Relaxed crystal structures

FeRu3Si4 (P4/mmm), relaxed in r2SCAN:
{"group": "P4/mmm", "cell": {"a": 2.881, "c": 11.433}, "sites": [["Fe", "1a", 0, 0, 0], ["Ru", "2g", 0, 0, 0.2444], ["Ru", "1b", 0, 0, 0.5], ["Si", "2h", 0.5, 0.5, 0.1127], ["Si", "2h", 0.5, 0.5, 0.3711]]}

FeRu4Si5 (R-3m), relaxed in r2SCAN:
{"group": "R-3m", "cell": {"a": 4.073, "c": 25.053}, "sites": [["Fe", "3a", 0, 0, 0], ["Ru", "6c", 0, 0, 0.2008], ["Ru", "6c", 0, 0, 0.3983], ["Si", "6c", 0, 0, 0.0972], ["Si", "6c", 0, 0, 0.3019], ["Si", "3b", 0, 0, 0.5]]}

Fe5GaSi4 (R-3m), relaxed in r2SCAN:
{"group": "R-3m", "cell": {"a": 3.883, "c": 23.885}, "sites": [["Ga", "3a", 0, 0, 0], ["Si", "6c", 0, 0, 0.1995], ["Si", "6c", 0, 0, 0.4005], ["Fe", "6c", 0, 0, 0.1027], ["Fe", "6c", 0, 0, 0.297], ["Fe", "3b", 0, 0, 0.5]]}

Fe4CoSi5 (R-3m), relaxed in r2SCAN:
{"group": "R-3m", "cell": {"a": 3.868, "c": 23.696}, "sites": [["Co", "3a", 0, 0, 0], ["Fe", "6c", 0, 0, 0.1998], ["Fe", "6c", 0, 0, 0.4008], ["Si", "6c", 0, 0, 0.1003], ["Si", "6c", 0, 0, 0.2998], ["Si", "3b", 0, 0, 0.5]]}

Fe5AlSi4 (Immm), relaxed in r2SCAN:
{"group": "Immm", "cell": {"a": 3.878, "b": 19.384, "c": 5.49}, "sites": [["Al", "4h", 0, 0.3997, 0.5], ["Si", "2a", 0, 0, 0], ["Si", "2c", 0.5, 0.5, 0], ["Si", "4g", 0, 0.198, 0], ["Si", "4h", 0, 0.2003, 0.5], ["Si", "4g", 0, 0.3996, 0], ["Fe", "4j", 0.5, 0, 0.2572], ["Fe", "8l", 0, 0.1005, 0.2579], ["Fe", "8l", 0, 0.2978, 0.2456]]}
